Relaxed point defects in Mg2Ga2Se5 (P-3m1)

Each is one defect in a periodic cell, named by the atoms that it adds and removes. Nearby atoms may have rearranged, and its site needn't be the most stable one. Unless it was free, the lattice is the bulk crystal's, which may come from another functional.

One Se vacancy (Ga14Mg14Se34), relaxed in r2SCAN+rVV10:
62
Lattice="7.7613 6.7215 0 -1.9403 10.0823 0 0 0 16.0008" pbc="T T T"
Se 3.844 6.7 0.008
Se -0.001 6.762 0.009
Se 1.978 10.064 0.009
Mg 0.002 2.239 1.577
Mg 1.922 5.601 1.6
Mg 5.813 5.59 1.572
Mg 3.887 8.941 1.6
Mg 0.015 8.974 1.6
Mg 1.954 12.319 1.57
Mg 5.817 12.335 1.572
Se 3.891 11.194 2.949
Se -0.013 4.476 2.953
Se 3.873 4.472 2.952
Se 1.942 7.838 2.983
Se 5.832 7.83 2.951
Se 0.007 11.212 2.952
Se 5.823 14.572 2.951
Ga 0.006 4.471 5.271
Ga 3.884 4.469 5.269
Ga 1.949 7.839 5.294
Ga 5.833 7.842 5.269
Ga 0.002 11.202 5.27
Ga 3.895 11.196 5.266
Ga 5.825 14.565 5.269
Se 1.937 5.592 6.348
Se 5.816 5.605 6.339
Se 1.942 12.314 6.341
Se 5.824 12.325 6.34
Se -0.001 2.238 6.354
Se -0.009 8.97 6.351
Se 3.89 8.965 6.353
Se 3.875 4.478 9.636
Se 1.937 7.836 9.63
Se 3.89 11.186 9.649
Se 5.823 14.576 9.638
Se -0.001 4.402 9.726
Se 5.895 7.879 9.725
Se -0.06 11.243 9.727
Ga 1.88 5.589 10.663
Ga 5.795 5.649 10.66
Ga 3.912 8.915 10.662
Ga 0.007 9.015 10.663
Ga 1.911 12.293 10.662
Ga 5.862 12.321 10.659
Ga -0.006 2.245 11.503
Se 1.909 5.562 13.003
Se 5.875 5.652 12.999
Se 3.913 8.95 13.001
Se -0.026 9.006 13.003
Se 5.836 12.259 12.998
Se 1.885 12.357 13
Mg 3.913 4.52 14.349
Mg 1.93 7.841 14.339
Mg 3.84 11.212 14.345
Mg 5.828 14.522 14.352
Mg -0.002 4.583 14.482
Mg 5.728 7.794 14.484
Mg 0.092 11.154 14.483
Se 0 0.045 15.919
Se 1.903 3.339 15.92
Se 5.86 10.061 15.919
Se 3.881 13.445 15.977

One Se vacancy (Ga14Mg14Se34, charge -2), loosely relaxed in r2SCAN+rVV10:
62
Lattice="7.7613 6.7215 0 -1.9403 10.0823 0 0 0 16.0008" pbc="T T T"
Se 0.004 6.679 0.005
Mg 0.042 2.216 1.635
Mg 5.844 5.576 1.643
Mg 0.012 8.929 1.65
Mg 3.902 8.933 1.645
Mg 1.95 12.311 1.641
Mg 1.947 5.53 1.699
Mg 5.85 12.243 1.705
Se 0.062 11.166 2.949
Se 3.927 4.476 3.01
Se 1.944 7.797 2.984
Se 5.834 7.824 2.954
Se 3.872 11.17 2.996
Se 5.829 14.524 2.984
Se 0.016 4.38 3.05
Ga 1.801 1.623 5.292
Ga -0.089 3.481 5.293
Ga 1.775 7.827 5.329
Ga 5.852 8.335 5.294
Ga 3.876 11.312 5.346
Ga 5.806 14.61 5.34
Ga 3.902 4.682 5.361
Se 1.811 5.526 6.294
Se 5.873 5.884 6.296
Se 3.688 9.036 6.347
Se -0.079 9.144 6.289
Se 5.863 12.313 6.306
Se 2.032 12.509 6.375
Se 0.006 4.459 9.604
Se 3.892 4.485 9.609
Se 1.935 7.835 9.606
Se 5.84 7.853 9.613
Se -0.004 11.205 9.616
Se 3.885 11.199 9.607
Se 5.825 14.561 9.602
Ga 0.001 2.244 10.724
Ga 1.937 5.599 10.686
Ga 5.825 5.608 10.69
Ga -0.009 8.96 10.696
Ga 3.87 8.964 10.686
Ga 1.942 12.328 10.689
Ga 5.82 12.318 10.681
Se 0.01 2.223 13.026
Se 1.946 5.586 12.995
Se 5.837 5.59 13
Se 0.008 8.942 13.006
Se 3.884 8.944 12.993
Se 1.954 12.31 12.997
Se 5.831 12.309 12.991
Mg 0.007 4.468 14.432
Mg 3.897 4.469 14.423
Mg 1.951 7.815 14.435
Mg 5.82 7.824 14.439
Mg 0.021 11.182 14.436
Mg 3.893 11.182 14.424
Mg 5.83 14.536 14.439
Se 1.968 3.355 15.958
Se 3.884 6.697 15.979
Se -1.927 10.055 15.967
Se 1.958 10.05 15.966
Se 5.821 10.072 15.961
Se 3.887 13.421 15.986

One Se vacancy (Ga14Mg14Se34, charge -1, atomic moments summing to 0.6 μB), loosely relaxed in r2SCAN+rVV10:
62
Lattice="7.7613 6.7215 0 -1.9403 10.0823 0 0 0 16.0008" pbc="T T T"
Se 0 6.704 0.002
Se 1.938 10.078 -0.002
Mg 0.032 2.254 1.584
Mg 1.958 5.572 1.637
Mg 5.853 5.593 1.62
Mg -0.004 8.941 1.628
Mg 3.899 8.962 1.624
Mg 1.944 12.341 1.631
Mg 5.822 12.272 1.644
Se 0.013 4.437 3.001
Se 3.921 4.502 2.995
Se 1.947 7.817 2.974
Se 5.853 7.857 2.959
Se 0.027 11.194 2.982
Se 3.864 11.187 2.993
Se 5.829 14.53 2.982
Ga -0.166 3.83 5.293
Ga 3.924 4.613 5.329
Ga 1.846 7.756 5.299
Ga 5.959 8.228 5.278
Ga 3.857 11.24 5.327
Ga -0.091 11.451 5.329
Ga 5.834 14.57 5.317
Se 1.818 5.447 6.294
Se 5.908 5.822 6.305
Se -0.02 9.017 6.338
Se 3.805 8.955 6.334
Se 5.838 12.276 6.331
Se 2.007 12.456 6.385
Se -0.008 4.48 9.627
Se 3.883 4.494 9.618
Se 1.931 7.843 9.621
Se 5.829 7.859 9.631
Se -0.016 11.216 9.622
Se 3.864 11.205 9.62
Se 5.814 14.57 9.613
Ga -0.011 2.257 10.729
Ga 1.933 5.607 10.702
Ga 5.816 5.614 10.703
Ga -0.018 8.969 10.7
Ga 3.864 8.972 10.705
Ga 1.925 12.34 10.702
Ga 5.797 12.333 10.695
Se 0.003 2.245 13.033
Se 1.938 5.606 13.011
Se 5.83 5.61 13.013
Se 0 8.961 13.011
Se 3.873 8.96 13.013
Se 1.941 12.329 13.011
Se 5.819 12.325 13.002
Mg -0.003 4.49 14.42
Mg 3.89 4.489 14.411
Mg 1.938 7.838 14.432
Mg 5.819 7.845 14.424
Mg 0.011 11.198 14.421
Mg 3.881 11.202 14.415
Mg 5.826 14.555 14.421
Se 1.962 3.369 15.976
Se 3.89 6.722 15.997
Se -1.93 10.074 15.983
Se 5.808 10.09 15.966
Se 3.885 13.439 15.995

One Se vacancy (Ga14Mg14Se34, charge +1, atomic moments summing to 0.7 μB), relaxed in r2SCAN+rVV10:
62
Lattice="7.7613 6.7215 0 -1.9403 10.0823 0 0 0 16.0008" pbc="T T T"
Se 3.892 13.443 0.005
Se 3.83 6.688 0.062
Se 0.007 6.785 0.06
Se 2.003 10.054 0.067
Mg 0.01 2.234 1.628
Mg 5.821 5.581 1.622
Mg 1.973 12.319 1.623
Mg 5.817 12.342 1.622
Mg 1.922 5.604 1.67
Mg 3.897 8.93 1.672
Mg 0.028 8.979 1.671
Se -0.014 4.475 2.995
Se 3.879 4.47 2.987
Se 1.949 7.837 3.042
Se 5.845 7.821 3.002
Se 0.019 11.218 3.003
Se 3.902 11.19 2.986
Se 5.832 14.575 2.988
Ga 0.014 4.546 5.305
Ga 3.894 4.458 5.297
Ga 1.954 7.842 5.347
Ga 5.783 7.806 5.314
Ga 0.066 11.163 5.313
Ga 3.905 11.199 5.296
Ga 5.819 14.571 5.298
Se 0.008 2.246 6.327
Se 1.965 5.595 6.385
Se 5.816 5.588 6.385
Se -0.013 8.952 6.396
Se 3.888 8.979 6.394
Se 1.963 12.317 6.384
Se 5.818 12.338 6.377
Ga -0.014 2.186 9.202
Se 0.018 4.706 9.529
Se 5.549 7.706 9.552
Se 0.247 11.058 9.561
Se 3.867 4.424 9.671
Se 1.904 7.819 9.7
Se 3.946 11.21 9.686
Se 5.787 14.597 9.676
Ga 1.946 5.581 10.725
Ga 5.77 5.588 10.722
Ga -0.023 8.939 10.73
Ga 3.828 8.968 10.727
Ga 1.974 12.298 10.731
Ga 5.855 12.337 10.718
Se 1.905 5.535 13.047
Se 5.879 5.681 13.039
Se -0.037 9.037 13.05
Se 3.938 8.957 13.049
Se 5.876 12.232 13.037
Se 1.87 12.343 13.049
Mg 3.926 4.513 14.396
Mg 1.934 7.842 14.365
Mg 3.851 11.218 14.394
Mg 5.83 14.516 14.39
Mg 0.015 4.629 14.611
Mg 5.687 7.773 14.606
Mg 0.139 11.128 14.611
Se 0 0.044 15.968
Se 1.913 3.331 15.971
Se 5.872 10.062 15.966
